Relaxed structures: In0.1875Ga0.8125Sb/In0.1875Al0.8125As0.1875Sb0.8125 on In0.1875Al0.8125As0.1875Sb0.8125(001)

Each layer is strained to the substrate's lattice, and an alloy is one quasirandom cell.

Bulk In0.1875Al0.8125As0.1875Sb0.8125, strained in its (001) plane (13 Al, 3 As, 3 In and 13 Sb atoms), relaxed in r2SCAN+rVV10:
32
Lattice="8.6847 0 0 0 8.6847 0 0 0 12.2555" pbc="T T T"
In 0 0.103 0.638
Al 0.014 4.226 0.644
Al 4.335 0.038 0.748
Al 4.326 4.305 0.771
Sb 6.544 4.217 2.2
Sb 6.464 0.133 2.304
Sb 2.139 4.304 2.275
Sb 2.213 0.036 2.383
Al 2.183 6.467 3.833
In 6.496 6.488 3.795
Al 2.082 2.224 3.944
Al 6.602 2.214 3.927
As 8.667 2.293 5.327
Sb 4.359 2.206 5.402
Sb 0.061 6.405 5.394
Sb 4.279 6.483 5.494
In 0.005 0.104 6.831
Al 4.338 0.04 6.944
Al 8.597 4.231 6.915
Al 4.449 4.301 7.03
Sb 2.154 4.296 8.411
As 6.547 4.295 8.409
Sb 2.216 0.046 8.524
Sb 6.47 0.024 8.511
Al 6.511 6.373 9.843
Al 6.59 2.295 9.945
Al 2.186 6.478 9.932
Al 2.079 2.213 10.037
Sb 4.344 2.198 11.445
As 8.667 2.281 11.359
Sb 8.669 6.414 11.389
Sb 4.369 6.485 11.485

A superlattice of the two layers (19 Al, 4 As, 20 Ga, 9 In and 44 Sb atoms), relaxed in r2SCAN:
96
Lattice="8.6847 0 0 0 8.6847 0 0 0 37.091" pbc="T T T"
Ga 4.322 0.014 0.798
In 0.016 0.112 0.777
Ga 0.022 4.224 0.775
Ga 4.32 4.326 0.826
Sb 6.507 4.319 2.306
Sb 2.266 0.029 2.421
Sb 6.415 0.012 2.378
Sb 2.176 4.299 2.355
Ga 6.482 6.493 3.848
Ga 2.229 2.182 3.937
Ga 6.45 2.184 3.883
Ga 2.2 6.493 3.863
Sb 8.669 2.167 5.313
Sb 8.679 6.513 5.303
Sb 4.353 2.18 5.514
Sb 4.345 6.498 5.454
In 8.68 4.342 7.029
Ga 4.345 4.353 7.017
Ga 4.345 8.67 7.022
In 8.679 8.681 7.031
Sb 2.276 4.345 8.633
Sb 6.406 4.346 8.638
Sb 2.26 8.681 8.653
Sb 6.421 8.68 8.658
Ga 2.227 2.184 10.16
Ga 6.457 2.184 10.16
Ga 2.225 6.5 10.162
Ga 6.459 6.5 10.161
Sb 8.682 2.254 11.606
Sb 8.681 6.429 11.599
Sb 4.346 6.522 11.748
Sb 4.344 2.164 11.756
Ga 4.348 4.348 13.247
Ga 8.678 4.348 13.224
In 8.676 8.677 13.234
Ga 4.346 8.681 13.286
Sb 6.503 4.347 14.781
Sb 2.18 4.357 14.75
Sb 2.245 8.67 14.862
Sb 6.436 8.68 14.886
Ga 2.194 2.202 16.286
Ga 6.488 2.199 16.348
Ga 2.209 6.482 16.348
Ga 6.472 6.486 16.367
Sb 0.027 2.247 17.788
Sb 0.007 6.44 17.817
Sb 4.308 2.185 17.871
Sb 4.331 6.51 17.961
In 0.046 0.013 19.444
Al 0.027 4.334 19.415
Al 4.301 0.051 19.477
Al 4.319 4.304 19.454
Sb 6.524 4.237 20.915
Sb 6.448 0.13 21.02
Sb 2.166 4.326 21.018
Sb 2.239 0.028 21.178
In 6.461 6.496 22.532
Al 6.602 2.22 22.636
Al 2.211 6.461 22.609
Al 2.082 2.241 22.685
Sb 4.366 2.216 24.13
As 8.661 2.3 24.052
Sb 0.048 6.405 24.112
Sb 4.285 6.484 24.272
In 0.003 0.105 25.554
Al 8.593 4.237 25.643
Al 4.341 0.056 25.684
Al 4.454 4.294 25.776
Sb 2.151 4.295 27.142
As 6.552 4.294 27.143
Sb 6.474 0.028 27.244
Sb 2.213 0.049 27.254
Al 6.512 6.371 28.569
Al 6.594 2.297 28.673
Al 2.188 6.479 28.662
Al 2.078 2.213 28.769
As 8.665 2.283 30.083
Sb 8.666 6.409 30.113
Sb 4.351 2.201 30.171
Sb 4.374 6.482 30.212
In 8.668 0.102 31.606
Al 0.013 4.221 31.624
Al 4.353 0.038 31.723
Al 4.331 4.304 31.758
Sb 6.551 4.211 33.19
Sb 2.209 0.036 33.314
Sb 6.468 0.132 33.303
Sb 2.136 4.297 33.252
Al 2.163 6.486 34.77
In 6.519 6.478 34.789
Al 2.081 2.196 34.895
Al 6.609 2.216 34.93
As 0.012 2.262 36.305
Sb 4.335 2.187 36.369
Sb 0.09 6.422 36.389
Sb 4.253 6.497 36.41
